Relaxed structures from a DFT study of interstitial H inside the layer in free-standing monolayer 2H-WS2

They can include metastable forms and reference structures, such as a clean host or a free molecule. Learned potentials proposed many of the starting structures, and made any amorphous part.

A slab (HS72W36, charge -2, net moment 1 μB), relaxed in r2SCAN+rVV10:
109
Lattice="19.0199 0 0 -9.5099 16.4717 0 0 0 19" pbc="T T F"
S -0.004 1.837 7.949
S 3.17 1.829 7.943
S 6.341 1.827 7.941
S 9.513 1.83 7.941
S 12.681 1.833 7.94
S 15.847 1.836 7.943
S -1.579 4.632 7.882
S 1.585 4.583 7.942
S 4.754 4.575 7.938
S 7.926 4.575 7.941
S 11.101 4.575 7.938
S 14.269 4.583 7.94
S -3.168 7.327 7.945
S 0.004 7.332 7.942
S 3.168 7.323 7.94
S 6.341 7.317 7.94
S 9.513 7.319 7.942
S 12.687 7.324 7.942
S -4.749 10.072 7.933
S -1.583 10.074 7.94
S 1.587 10.071 7.934
S 4.754 10.063 7.94
S 7.928 10.061 7.937
S 11.103 10.066 7.942
S -6.336 12.812 7.942
S -3.166 12.813 7.94
S 0.001 12.814 7.941
S 3.173 12.81 7.944
S 6.339 12.797 7.941
S 9.519 12.8 7.941
S -7.896 15.539 7.9
S 4.738 15.541 7.908
S 7.925 15.519 7.932
S -4.752 15.559 7.941
S -1.582 15.557 7.934
S 1.59 15.561 7.945
H 17.469 0.871 9.501
W 4.757 2.75 9.499
W 7.926 2.746 9.499
W 1.59 2.754 9.5
W 11.097 2.751 9.499
W 14.26 2.754 9.5
W -1.601 2.898 9.5
W -3.14 5.488 9.5
W -0.021 5.497 9.5
W 3.175 5.492 9.499
W 6.337 5.487 9.499
W 9.518 5.485 9.499
W 12.682 5.49 9.5
W -1.582 8.248 9.5
W 4.757 8.234 9.499
W 7.924 8.238 9.499
W 11.098 8.235 9.499
W -4.751 8.255 9.499
W 1.587 8.252 9.499
W -6.323 10.98 9.499
W -3.174 10.983 9.499
W 0.009 10.981 9.499
W 3.164 10.974 9.499
W 6.346 10.967 9.499
W 9.51 10.972 9.499
W -7.917 13.741 9.5
W -4.75 13.728 9.499
W -1.585 13.737 9.499
W 1.586 13.727 9.5
W 4.757 13.737 9.5
W 7.928 13.7 9.5
W -9.434 16.405 9.5
W 6.276 16.423 9.5
W -6.352 16.457 9.5
W -3.159 16.466 9.499
W -0.008 16.469 9.499
W 3.192 16.465 9.5
S -0.004 1.838 11.051
S 3.17 1.829 11.056
S 6.341 1.827 11.058
S 9.512 1.83 11.058
S 12.681 1.833 11.059
S 15.847 1.836 11.057
S -1.579 4.633 11.118
S 1.585 4.583 11.057
S 4.754 4.575 11.061
S 7.926 4.575 11.058
S 11.101 4.576 11.061
S 14.268 4.584 11.059
S -3.168 7.327 11.055
S 0.004 7.332 11.058
S 3.168 7.323 11.059
S 6.341 7.317 11.058
S 9.513 7.319 11.057
S 12.686 7.324 11.057
S -4.75 10.072 11.066
S -1.583 10.075 11.059
S 1.587 10.071 11.065
S 4.754 10.063 11.059
S 7.928 10.061 11.062
S 11.103 10.066 11.057
S -6.336 12.812 11.057
S -3.166 12.814 11.059
S 0.001 12.814 11.058
S 3.172 12.81 11.056
S 6.339 12.797 11.058
S 9.52 12.8 11.058
S -7.896 15.539 11.099
S 4.738 15.541 11.092
S 7.925 15.518 11.068
S -4.752 15.559 11.057
S -1.582 15.557 11.064
S 1.589 15.561 11.054

A slab (HS72W36, charge -2, net moment 1 μB), relaxed in HSE06:
109
Lattice="18.9535 0 0 -9.4768 16.4142 0 0 0 19" pbc="T T F"
S 3.155 1.818 7.947
S 6.317 1.823 7.946
S 9.476 1.823 7.945
S 12.634 1.825 7.948
S -1.588 4.629 7.886
S 1.572 4.56 7.946
S 4.731 4.556 7.947
S 7.896 4.56 7.946
S 11.055 4.562 7.945
S 14.212 4.573 7.946
S -3.161 7.314 7.945
S 0.002 7.305 7.95
S 3.157 7.296 7.946
S 6.317 7.295 7.946
S 9.476 7.296 7.945
S 12.637 7.301 7.944
S -4.734 10.034 7.94
S -1.575 10.04 7.943
S 1.58 10.037 7.941
S 4.736 10.032 7.945
S 7.898 10.031 7.945
S 11.061 10.031 7.944
S -6.303 12.757 7.945
S -3.15 12.767 7.943
S 0.002 12.769 7.943
S 3.158 12.765 7.945
S 6.317 12.766 7.948
S 9.487 12.758 7.946
S -7.841 15.461 7.885
S -4.729 15.5 7.949
S -1.574 15.501 7.941
S 1.577 15.504 7.945
S 4.703 15.483 7.9
S -0.02 1.813 7.969
S 15.784 1.843 7.951
S 7.909 15.486 7.951
H 17.222 0.821 9.5
W 1.577 2.736 9.5
W 4.734 2.732 9.5
W 7.897 2.736 9.5
W 11.053 2.739 9.5
W 14.203 2.754 9.5
W -1.581 2.902 9.5
W -3.147 5.49 9.5
W -0.027 5.475 9.5
W 3.153 5.471 9.5
W 6.311 5.469 9.5
W 9.478 5.473 9.5
W 12.631 5.479 9.5
W -4.74 8.221 9.5
W -1.578 8.223 9.5
W 1.583 8.223 9.5
W 4.738 8.208 9.5
W 7.899 8.209 9.5
W 11.056 8.208 9.5
W -6.307 10.936 9.5
W -3.157 10.945 9.5
W 0.006 10.947 9.5
W 3.153 10.942 9.5
W 6.318 10.94 9.5
W 9.48 10.936 9.5
W -7.876 13.681 9.5
W -4.725 13.673 9.5
W -1.573 13.683 9.5
W 1.58 13.679 9.5
W 4.729 13.69 9.5
W 7.906 13.661 9.5
W -9.332 16.331 9.5
W -6.329 16.389 9.5
W -3.144 16.41 9.5
W -0.004 16.411 9.5
W 3.163 16.402 9.5
W 6.225 16.362 9.5
S -0.02 1.813 11.031
S 15.784 1.843 11.049
S 7.909 15.486 11.049
S 3.155 1.818 11.053
S 6.317 1.823 11.054
S 9.475 1.823 11.055
S 12.634 1.825 11.052
S -1.588 4.629 11.114
S 1.572 4.56 11.054
S 4.731 4.556 11.053
S 7.896 4.56 11.054
S 11.055 4.562 11.056
S 14.212 4.573 11.055
S -3.161 7.314 11.055
S 0.002 7.305 11.05
S 3.157 7.296 11.054
S 6.316 7.295 11.054
S 9.476 7.296 11.056
S 12.637 7.301 11.056
S -4.734 10.034 11.06
S -1.575 10.04 11.057
S 1.58 10.037 11.059
S 4.736 10.032 11.055
S 7.898 10.031 11.056
S 11.061 10.031 11.056
S -6.303 12.757 11.055
S -3.15 12.767 11.057
S 0.002 12.769 11.057
S 3.158 12.765 11.055
S 6.317 12.766 11.052
S 9.487 12.758 11.055
S -7.841 15.461 11.115
S -4.729 15.5 11.05
S -1.574 15.501 11.059
S 1.577 15.504 11.055
S 4.703 15.483 11.101

A slab (HS72W36, net moment 1 μB), relaxed in r2SCAN+rVV10:
109
Lattice="19.0199 0 0 -9.5099 16.4717 0 0 0 19" pbc="T T F"
H 0 2.965 7.355
S 0 1.939 8.332
S 3.181 1.819 8.466
S 6.343 1.828 8.48
S 9.51 1.829 8.483
S 12.677 1.828 8.48
S 15.839 1.819 8.466
S -1.595 4.603 8.467
S 1.596 4.603 8.466
S 4.76 4.581 8.478
S 7.927 4.577 8.485
S 11.094 4.577 8.485
S 14.26 4.581 8.478
S -3.174 7.332 8.486
S 0 7.335 8.48
S 3.174 7.332 8.486
S 6.343 7.325 8.491
S 9.51 7.324 8.494
S 12.678 7.325 8.491
S -4.757 10.069 8.495
S -1.586 10.072 8.491
S 1.587 10.072 8.491
S 4.758 10.07 8.495
S 7.927 10.067 8.5
S 11.093 10.067 8.5
S -6.344 12.809 8.5
S -3.173 12.811 8.493
S 0 12.812 8.491
S 3.173 12.811 8.493
S 6.344 12.809 8.5
S 9.51 12.807 8.511
S -7.942 15.551 8.508
S -4.761 15.551 8.49
S -1.585 15.554 8.486
S 1.586 15.554 8.486
S 4.761 15.551 8.49
S 7.943 15.551 8.508
W 3.161 0 10.047
W 6.339 0 10.046
W 9.51 0 10.047
W 12.681 0 10.046
W 15.859 0 10.047
W 4.753 2.746 10.035
W 7.925 2.745 10.045
W 11.096 2.745 10.045
W 14.267 2.746 10.035
W -1.581 2.756 10.001
W 1.582 2.756 10.001
W -3.174 5.497 10.042
W 0 5.498 10.033
W 3.174 5.497 10.042
W 6.34 5.49 10.048
W 12.68 5.49 10.048
W -1.585 8.239 10.049
W 1.585 8.239 10.049
W 9.51 5.49 10.051
W -4.755 8.237 10.055
W 4.756 8.237 10.055
W 7.925 8.234 10.059
W 11.095 8.234 10.059
W -6.339 10.979 10.063
W -3.17 10.982 10.057
W 0 10.983 10.054
W 3.171 10.982 10.057
W 6.34 10.979 10.063
W 9.51 10.977 10.068
W -7.921 13.72 10.072
W -4.756 13.725 10.058
W -1.585 13.727 10.053
W 1.586 13.727 10.053
W 4.757 13.725 10.058
W 7.922 13.72 10.072
W 9.51 16.432 10.112
S 0 1.846 11.569
S 3.158 1.841 11.589
S 6.334 1.832 11.604
S 9.51 1.831 11.608
S 12.686 1.832 11.604
S 15.863 1.841 11.589
S -1.582 4.567 11.589
S 1.582 4.567 11.589
S 4.752 4.572 11.604
S 7.924 4.572 11.611
S 11.097 4.572 11.611
S 14.269 4.572 11.604
S -3.168 7.318 11.612
S 0 7.316 11.608
S 3.168 7.318 11.612
S 6.338 7.316 11.617
S 9.51 7.315 11.619
S 12.682 7.316 11.617
S -4.752 10.063 11.621
S -1.584 10.065 11.617
S 1.584 10.065 11.617
S 4.752 10.064 11.621
S 7.923 10.06 11.627
S 11.097 10.06 11.627
S -6.333 12.806 11.629
S -3.168 12.813 11.619
S 0 12.814 11.616
S 3.168 12.813 11.619
S 6.333 12.806 11.629
S 9.51 12.805 11.633
S -7.908 15.546 11.645
S 7.909 15.546 11.645
S -4.757 15.564 11.611
S -1.586 15.56 11.611
S 1.586 15.56 11.611
S 4.758 15.564 11.611

A slab (HS72W36, net moment 1 μB), relaxed in HSE06:
109
Lattice="18.9535 0 0 -9.4768 16.4142 0 0 0 19" pbc="T T F"
H 0 2.971 7.359
S 0 1.946 8.313
S 3.172 1.81 8.464
S 6.322 1.821 8.478
S 9.477 1.823 8.482
S 12.632 1.821 8.478
S 15.782 1.81 8.463
S -1.591 4.59 8.463
S 1.591 4.59 8.463
S 4.744 4.566 8.475
S 7.899 4.562 8.484
S 11.055 4.562 8.484
S 14.21 4.566 8.475
S -3.163 7.308 8.484
S 0 7.311 8.478
S 3.164 7.308 8.484
S 6.321 7.3 8.491
S 9.477 7.299 8.493
S 12.633 7.3 8.49
S -4.741 10.035 8.495
S -1.581 10.037 8.49
S 1.581 10.037 8.49
S 4.742 10.035 8.495
S 7.9 10.033 8.502
S 11.054 10.033 8.502
S -6.323 12.764 8.502
S -3.162 12.767 8.493
S 0 12.767 8.49
S 3.162 12.767 8.493
S 6.323 12.764 8.502
S 9.477 12.763 8.514
S -7.917 15.496 8.512
S -4.744 15.496 8.49
S -1.58 15.499 8.485
S 1.58 15.499 8.485
S 4.744 15.496 8.489
S 7.917 15.496 8.512
W 3.152 0.001 10.042
W 6.318 0 10.041
W 9.477 0 10.041
W 12.636 0 10.04
W 15.802 0.001 10.042
W -1.576 2.747 9.99
W 1.576 2.747 9.99
W 4.737 2.737 10.028
W 7.897 2.736 10.039
W 11.057 2.736 10.039
W 14.217 2.737 10.028
W -3.163 5.478 10.034
W 0 5.48 10.025
W 3.163 5.478 10.034
W 6.318 5.471 10.042
W 9.477 5.471 10.045
W 12.636 5.471 10.041
W -4.739 8.209 10.049
W -1.579 8.21 10.044
W 1.58 8.21 10.044
W 4.739 8.209 10.049
W 0 10.945 10.049
W -1.58 13.679 10.048
W 1.58 13.679 10.048
W 7.898 8.206 10.054
W 11.057 8.206 10.054
W -6.317 10.941 10.059
W -3.159 10.944 10.052
W 3.159 10.944 10.052
W 6.318 10.941 10.059
W 9.477 10.938 10.065
W -7.893 13.671 10.071
W -4.739 13.677 10.054
W 4.74 13.677 10.054
W 7.893 13.671 10.071
W 9.477 16.368 10.118
S 0 1.842 11.556
S 3.145 1.836 11.576
S 6.312 1.827 11.593
S 9.477 1.825 11.598
S 12.642 1.827 11.593
S 15.809 1.836 11.575
S -1.576 4.549 11.575
S 1.577 4.55 11.575
S 4.735 4.556 11.593
S 7.896 4.556 11.6
S 11.058 4.556 11.6
S 14.219 4.555 11.593
S -3.157 7.292 11.601
S 0 7.29 11.597
S 3.157 7.292 11.601
S 6.316 7.29 11.607
S 9.477 7.289 11.61
S 12.638 7.289 11.607
S -4.734 10.028 11.612
S -1.578 10.03 11.607
S 1.578 10.03 11.607
S 4.735 10.028 11.612
S 7.895 10.024 11.618
S 11.059 10.024 11.619
S -6.309 12.76 11.621
S -3.156 12.769 11.61
S 0 12.769 11.606
S 3.157 12.769 11.61
S 6.309 12.76 11.621
S 9.477 12.759 11.627
S -7.874 15.49 11.641
S -4.739 15.51 11.601
S -1.58 15.506 11.601
S 1.58 15.506 11.601
S 4.74 15.51 11.601
S 7.875 15.49 11.641

A slab (HS72W36, charge +1), relaxed in HSE06:
109
Lattice="18.9535 0 0 -9.4768 16.4142 0 0 0 19" pbc="T T F"
S 0.027 1.837 7.93
S 3.168 1.823 7.94
S 6.321 1.822 7.94
S 9.474 1.822 7.94
S 12.627 1.823 7.94
S 15.768 1.837 7.93
S -1.579 4.569 7.934
S 1.586 4.564 7.94
S 4.742 4.559 7.94
S 7.898 4.558 7.94
S 11.054 4.559 7.94
S 14.209 4.564 7.94
S -3.16 7.295 7.941
S 0.002 7.295 7.941
S 3.161 7.295 7.94
S 6.319 7.292 7.94
S 9.476 7.292 7.94
S 12.634 7.295 7.94
S -4.738 10.029 7.941
S -1.579 10.029 7.941
S 1.58 10.029 7.941
S 4.738 10.026 7.94
S 7.898 10.024 7.94
S 11.057 10.025 7.94
S -6.317 12.762 7.941
S -3.158 12.764 7.941
S 0 12.764 7.941
S 3.159 12.762 7.941
S 6.315 12.755 7.94
S 9.48 12.755 7.94
S -7.888 15.495 7.934
S -4.736 15.5 7.941
S -1.579 15.5 7.941
S 1.578 15.5 7.941
S 4.73 15.495 7.934
S 7.898 15.468 7.929
W 6.319 -0.001 9.499
W 9.476 -0.001 9.499
H 17.374 0.91 9.501
W 1.597 2.743 9.5
W 4.744 2.734 9.499
W 7.898 2.734 9.499
W 11.051 2.734 9.5
W 14.199 2.743 9.5
W -1.579 2.766 9.5
W -3.16 5.47 9.5
W 0.001 5.47 9.5
W 3.163 5.473 9.5
W 6.32 5.47 9.499
W 9.476 5.47 9.499
W 12.632 5.473 9.5
W -1.579 8.205 9.5
W 1.582 8.205 9.499
W 4.74 8.204 9.499
W 7.898 8.203 9.499
W 11.055 8.204 9.499
W 14.213 8.205 9.499
W -3.159 10.941 9.499
W 0 10.941 9.499
W 3.16 10.939 9.499
W 6.317 10.935 9.5
W 9.479 10.935 9.499
W 12.635 10.939 9.499
W -4.738 13.676 9.499
W -1.579 13.676 9.499
W 1.58 13.676 9.499
W 4.739 13.675 9.5
W 7.898 13.656 9.5
W 11.056 13.675 9.5
W -9.449 16.396 9.5
W -6.317 16.412 9.5
W 3.158 16.412 9.5
W 6.291 16.396 9.5
S 0.027 1.838 11.07
S 3.168 1.823 11.059
S 6.321 1.822 11.059
S 9.474 1.822 11.059
S 12.627 1.823 11.06
S 15.768 1.837 11.07
S -1.579 4.569 11.066
S 1.586 4.564 11.059
S 4.742 4.559 11.059
S 7.898 4.558 11.059
S 11.053 4.559 11.059
S 14.209 4.564 11.059
S -3.16 7.295 11.058
S 0.002 7.295 11.058
S 3.161 7.295 11.059
S 6.319 7.292 11.059
S 9.476 7.292 11.059
S 12.634 7.295 11.059
S -4.738 10.029 11.058
S -1.579 10.029 11.058
S 1.58 10.029 11.058
S 4.738 10.025 11.059
S 7.898 10.024 11.059
S 11.057 10.025 11.059
S -6.317 12.762 11.058
S -3.158 12.764 11.058
S 0 12.764 11.058
S 3.159 12.762 11.058
S 6.315 12.755 11.059
S 9.48 12.755 11.059
S -7.888 15.494 11.065
S -4.736 15.5 11.058
S -1.579 15.5 11.058
S 1.578 15.5 11.058
S 4.729 15.494 11.065
S 7.898 15.468 11.071

A slab (HS72W36, net moment 1 μB), relaxed in HSE06:
109
Lattice="18.9535 0 0 -9.4768 16.4142 0 0 0 19" pbc="T T F"
S 3.191 1.832 7.94
S 6.331 1.826 7.941
S 9.478 1.82 7.941
S 12.632 1.812 7.944
S 0.075 1.867 7.918
S 14.221 4.546 7.943
S -1.569 4.567 7.929
S 1.603 4.582 7.94
S 4.755 4.569 7.941
S 7.907 4.563 7.941
S 11.063 4.555 7.943
S -3.16 7.288 7.944
S 0.002 7.296 7.942
S 3.167 7.305 7.941
S 6.326 7.302 7.941
S 9.482 7.298 7.942
S 12.638 7.291 7.942
S -4.743 10.028 7.942
S -1.587 10.025 7.941
S 1.57 10.025 7.94
S 4.736 10.034 7.941
S 7.897 10.038 7.943
S 11.054 10.034 7.942
S 3.136 12.749 7.942
S -6.324 12.769 7.944
S -3.168 12.762 7.941
S -0.016 12.757 7.94
S 6.306 12.769 7.943
S 9.468 12.778 7.943
S -7.885 15.507 7.929
S -4.737 15.503 7.941
S -1.589 15.497 7.94
S 1.553 15.491 7.942
S 4.66 15.457 7.888
S 15.801 1.809 7.952
S 7.889 15.515 7.952
W 0.059 0.036 9.5
W 3.166 0.005 9.5
W 6.318 0.001 9.5
H 17.437 0.95 9.501
W 4.76 2.744 9.5
W 7.906 2.738 9.5
W 11.057 2.728 9.5
W 14.21 2.724 9.5
W -1.519 2.769 9.5
W 1.627 2.763 9.5
W -3.15 5.46 9.5
W 0.008 5.475 9.5
W 3.177 5.486 9.5
W 6.33 5.478 9.5
W 9.484 5.473 9.5
W 12.642 5.467 9.5
W -1.581 8.203 9.5
W 1.581 8.207 9.5
W 4.745 8.213 9.5
W 7.903 8.212 9.5
W 11.059 8.208 9.5
W 14.213 8.203 9.5
W -3.166 10.939 9.5
W -0.01 10.936 9.5
W 3.148 10.932 9.5
W 6.312 10.947 9.5
W 12.632 10.943 9.5
W 9.477 10.95 9.5
W -7.902 13.692 9.5
W -4.743 13.679 9.5
W -1.59 13.673 9.5
W 1.558 13.666 9.5
W 4.706 13.672 9.5
W 7.885 13.68 9.5
W 6.157 16.32 9.5
W -0.014 16.409 9.5
W 3.138 16.389 9.5
S 15.801 1.809 11.048
S 7.889 15.515 11.048
S 3.191 1.832 11.06
S 6.331 1.826 11.059
S 9.478 1.82 11.059
S 12.632 1.812 11.057
S 0.075 1.867 11.082
S 14.221 4.546 11.057
S -1.569 4.568 11.071
S 1.603 4.582 11.06
S 4.755 4.569 11.059
S 7.907 4.563 11.058
S 11.062 4.556 11.056
S -3.16 7.288 11.056
S 0.002 7.296 11.059
S 3.167 7.305 11.059
S 6.326 7.302 11.058
S 9.482 7.298 11.058
S 12.637 7.291 11.058
S -4.743 10.028 11.058
S -1.587 10.025 11.059
S 1.57 10.025 11.059
S 4.736 10.034 11.059
S 7.897 10.038 11.056
S 11.054 10.034 11.058
S 3.136 12.749 11.058
S -6.324 12.769 11.056
S -3.168 12.762 11.059
S -0.016 12.757 11.06
S 6.306 12.769 11.056
S 9.468 12.778 11.057
S -7.885 15.507 11.071
S -4.737 15.503 11.058
S -1.589 15.497 11.059
S 1.553 15.491 11.058
S 4.66 15.457 11.112

A slab (HS72W36, charge -1), relaxed in HSE06:
109
Lattice="18.9535 0 0 -9.4768 16.4142 0 0 0 19" pbc="T T F"
S -1.579 4.695 7.823
S 3.126 1.829 7.943
S 6.309 1.828 7.942
S 9.487 1.828 7.942
S 12.669 1.829 7.942
S 1.552 4.567 7.945
S 4.719 4.555 7.946
S 7.898 4.553 7.942
S 11.077 4.556 7.946
S 14.245 4.568 7.945
S -3.155 7.338 7.943
S -0.002 7.337 7.943
S 3.148 7.295 7.941
S 6.313 7.28 7.942
S 9.483 7.28 7.942
S 12.648 7.295 7.941
S -4.736 10.05 7.939
S 1.579 10.049 7.939
S 4.73 10.014 7.94
S 7.898 10.004 7.941
S 11.066 10.015 7.941
S -1.578 10.066 7.937
S 6.307 12.723 7.94
S 9.49 12.723 7.94
S -6.317 12.767 7.941
S -3.16 12.786 7.941
S 0.003 12.786 7.941
S 3.16 12.767 7.941
S 7.898 15.387 7.913
S -7.894 15.484 7.923
S -4.749 15.514 7.945
S -1.579 15.516 7.942
S 1.591 15.514 7.945
S 4.738 15.484 7.924
S -0.061 1.817 7.98
S 15.855 1.816 7.979
W 3.136 0.001 9.5
W 6.314 0.009 9.499
W 9.481 0.009 9.499
W 12.66 0 9.5
H 17.379 0.787 9.499
W 1.548 2.737 9.5
W 4.721 2.731 9.5
W 7.898 2.734 9.499
W 11.075 2.732 9.499
W 14.247 2.737 9.5
W -1.582 3.046 9.5
W -3.102 5.514 9.5
W -0.054 5.513 9.5
W 3.136 5.476 9.5
W 6.312 5.46 9.499
W 9.484 5.46 9.499
W 12.66 5.476 9.499
W -4.739 8.233 9.499
W 1.581 8.232 9.499
W 4.732 8.195 9.499
W 7.898 8.187 9.499
W 11.064 8.195 9.499
W -1.578 8.255 9.499
W -6.315 10.945 9.499
W 3.158 10.944 9.499
W 6.313 10.91 9.499
W 9.483 10.911 9.499
W -3.158 10.966 9.499
W 0.001 10.966 9.499
W 7.898 13.605 9.5
W -4.742 13.688 9.499
W -1.579 13.696 9.499
W 1.585 13.688 9.499
W 4.74 13.668 9.5
W 11.057 13.668 9.5
W 6.332 16.315 9.5
W 9.466 16.313 9.5
S -0.061 1.817 11.02
S 15.854 1.816 11.021
S 3.126 1.829 11.057
S 6.309 1.828 11.057
S 9.487 1.828 11.056
S 12.669 1.829 11.057
S 1.552 4.568 11.055
S 4.719 4.556 11.053
S 7.898 4.553 11.056
S 11.076 4.556 11.053
S 14.244 4.569 11.055
S -3.155 7.338 11.056
S -0.002 7.337 11.056
S 3.148 7.295 11.058
S 6.313 7.28 11.056
S 9.483 7.28 11.056
S 12.648 7.295 11.058
S -4.736 10.05 11.06
S 1.579 10.05 11.06
S 4.73 10.014 11.058
S 7.898 10.004 11.058
S 11.066 10.014 11.058
S -1.578 10.066 11.062
S 6.307 12.723 11.059
S 9.49 12.723 11.059
S -6.317 12.767 11.058
S -3.16 12.786 11.058
S 0.003 12.786 11.058
S 3.16 12.767 11.058
S 7.898 15.387 11.088
S -7.894 15.484 11.076
S -4.748 15.513 11.054
S -1.579 15.516 11.057
S 1.591 15.513 11.053
S 4.738 15.484 11.075
S -1.579 4.696 11.177

A slab (HS72W36, charge +1), relaxed in rev-vdW-DF2:
109
Lattice="19.0394 0 0 -9.5197 16.4886 0 0 0 19" pbc="T T F"
S 0.029 1.849 7.911
S 3.184 1.835 7.921
S 6.35 1.833 7.921
S 9.518 1.833 7.923
S 12.684 1.835 7.924
S 15.838 1.85 7.912
S -1.587 4.592 7.918
S 1.594 4.588 7.922
S 4.764 4.583 7.922
S 7.934 4.581 7.922
S 11.103 4.582 7.924
S 14.273 4.587 7.924
S -3.175 7.329 7.925
S 0.001 7.33 7.925
S 3.176 7.331 7.922
S 6.347 7.328 7.922
S 9.519 7.328 7.923
S 12.691 7.33 7.923
S -4.76 10.076 7.924
S -1.586 10.076 7.924
S 1.587 10.077 7.924
S 4.759 10.074 7.923
S 7.933 10.072 7.923
S 11.107 10.073 7.922
S -6.346 12.822 7.923
S -3.172 12.824 7.923
S 0.001 12.825 7.924
S 3.173 12.823 7.925
S 6.343 12.815 7.923
S 9.523 12.814 7.922
S 7.933 15.54 7.911
S -7.924 15.567 7.916
S -4.758 15.573 7.923
S -1.586 15.573 7.923
S 1.586 15.574 7.925
S 4.751 15.568 7.92
W 3.175 0.002 9.498
W 6.348 0.002 9.498
W 9.519 0.002 9.5
W 12.692 0.002 9.501
H 17.454 0.919 9.498
W -1.586 2.78 9.501
W 1.606 2.759 9.499
W 4.766 2.75 9.498
W 7.933 2.75 9.499
W 11.101 2.75 9.501
W 14.262 2.759 9.502
W -3.175 5.497 9.501
W 0.003 5.497 9.5
W 3.178 5.501 9.499
W 6.349 5.497 9.499
W 9.518 5.497 9.5
W 12.688 5.501 9.501
W -1.587 8.244 9.5
W 1.589 8.245 9.5
W 4.762 8.244 9.5
W 7.933 8.242 9.499
W 11.105 8.243 9.5
W 14.277 8.244 9.5
W -3.173 10.992 9.499
W 0 10.992 9.5
W 3.175 10.991 9.5
W 6.346 10.986 9.5
W 9.521 10.986 9.499
W 12.691 10.99 9.499
W -7.934 13.738 9.498
W -4.76 13.74 9.498
W -1.586 13.741 9.499
W 1.587 13.741 9.501
W 4.761 13.738 9.501
W 7.934 13.72 9.5
W -9.492 16.473 9.499
W 6.321 16.474 9.501
S 0.03 1.849 11.088
S 3.184 1.835 11.076
S 6.349 1.833 11.076
S 9.516 1.833 11.077
S 12.683 1.835 11.079
S 15.839 1.849 11.089
S -1.586 4.592 11.083
S 1.594 4.588 11.077
S 4.764 4.582 11.075
S 7.933 4.581 11.076
S 11.102 4.583 11.077
S 14.273 4.588 11.079
S -3.175 7.33 11.076
S 0.002 7.33 11.076
S 3.176 7.33 11.077
S 6.347 7.328 11.076
S 9.519 7.328 11.077
S 12.69 7.331 11.078
S -4.76 10.077 11.075
S -1.587 10.077 11.076
S 1.587 10.076 11.076
S 4.76 10.073 11.077
S 7.933 10.072 11.076
S 11.107 10.073 11.076
S -6.346 12.823 11.074
S -3.173 12.825 11.075
S 0 12.825 11.076
S 3.173 12.823 11.076
S 6.344 12.814 11.078
S 9.523 12.815 11.076
S 7.934 15.54 11.089
S -7.923 15.567 11.081
S -4.758 15.573 11.074
S -1.587 15.573 11.075
S 1.585 15.573 11.076
S 4.752 15.567 11.083

A slab (HS72W36, net moment 1 μB), relaxed in rev-vdW-DF2:
109
Lattice="19.0394 0 0 -9.5197 16.4886 0 0 0 19" pbc="T T F"
S 0.01 1.839 7.921
S 3.172 1.834 7.926
S 6.347 1.831 7.924
S 9.519 1.832 7.924
S 12.694 1.835 7.926
S 15.854 1.84 7.92
S -1.587 4.629 7.883
S 1.585 4.587 7.925
S 4.758 4.58 7.926
S 7.933 4.578 7.924
S 11.108 4.58 7.926
S 14.281 4.588 7.924
S -3.174 7.338 7.925
S 0.001 7.338 7.925
S 3.171 7.329 7.925
S 6.346 7.323 7.925
S 9.52 7.324 7.925
S 12.695 7.33 7.925
S -4.759 10.081 7.924
S -1.586 10.083 7.924
S 1.587 10.081 7.924
S 4.757 10.069 7.924
S 7.933 10.067 7.924
S 11.109 10.069 7.924
S -6.348 12.823 7.926
S -3.173 12.828 7.925
S 0.001 12.828 7.925
S 3.175 12.824 7.926
S 6.342 12.806 7.924
S 9.525 12.805 7.923
S 7.933 15.518 7.907
S -7.925 15.566 7.912
S -4.76 15.574 7.926
S -1.586 15.574 7.924
S 1.588 15.574 7.926
S 4.754 15.567 7.914
W 6.348 0.001 9.5
W 9.519 0.001 9.5
W 12.698 -0.001 9.5
H 17.455 0.955 9.5
W 4.761 2.748 9.5
W 7.933 2.748 9.5
W 11.105 2.749 9.5
W 1.592 2.758 9.5
W 14.274 2.759 9.5
W -1.589 2.867 9.5
W -3.163 5.504 9.5
W -0.01 5.504 9.5
W 3.17 5.498 9.5
W 6.347 5.493 9.5
W 9.519 5.492 9.5
W 12.696 5.499 9.5
W 4.759 8.24 9.5
W 7.933 8.239 9.5
W 11.107 8.24 9.5
W -4.76 8.253 9.5
W -1.587 8.254 9.5
W 1.587 8.252 9.5
W -6.346 10.99 9.5
W -3.173 10.995 9.5
W 0.001 10.995 9.5
W 3.173 10.99 9.5
W 6.345 10.978 9.5
W 9.522 10.979 9.5
W -7.934 13.742 9.5
W -4.76 13.742 9.5
W -1.586 13.745 9.5
W 1.588 13.742 9.5
W 4.762 13.742 9.5
W 7.934 13.708 9.5
W 6.337 16.438 9.5
W 9.532 16.433 9.5
W -6.351 16.487 9.5
S 0.01 1.839 11.079
S 3.172 1.834 11.074
S 6.347 1.831 11.076
S 9.519 1.832 11.076
S 12.694 1.835 11.074
S 15.854 1.84 11.08
S -1.587 4.629 11.117
S 1.585 4.587 11.075
S 4.758 4.58 11.075
S 7.933 4.578 11.076
S 11.108 4.58 11.075
S 14.281 4.588 11.076
S -3.174 7.338 11.075
S 0.001 7.338 11.075
S 3.171 7.329 11.076
S 6.346 7.323 11.075
S 9.52 7.324 11.075
S 12.695 7.33 11.076
S -4.759 10.081 11.077
S -1.586 10.083 11.076
S 1.587 10.081 11.077
S 4.757 10.069 11.076
S 7.933 10.067 11.076
S 11.109 10.069 11.076
S -6.348 12.823 11.074
S -3.173 12.828 11.075
S 0.001 12.828 11.075
S 3.175 12.824 11.074
S 6.342 12.806 11.077
S 9.525 12.805 11.077
S 7.933 15.518 11.093
S -7.925 15.566 11.088
S -4.76 15.574 11.074
S -1.586 15.574 11.076
S 1.588 15.574 11.074
S 4.754 15.567 11.086
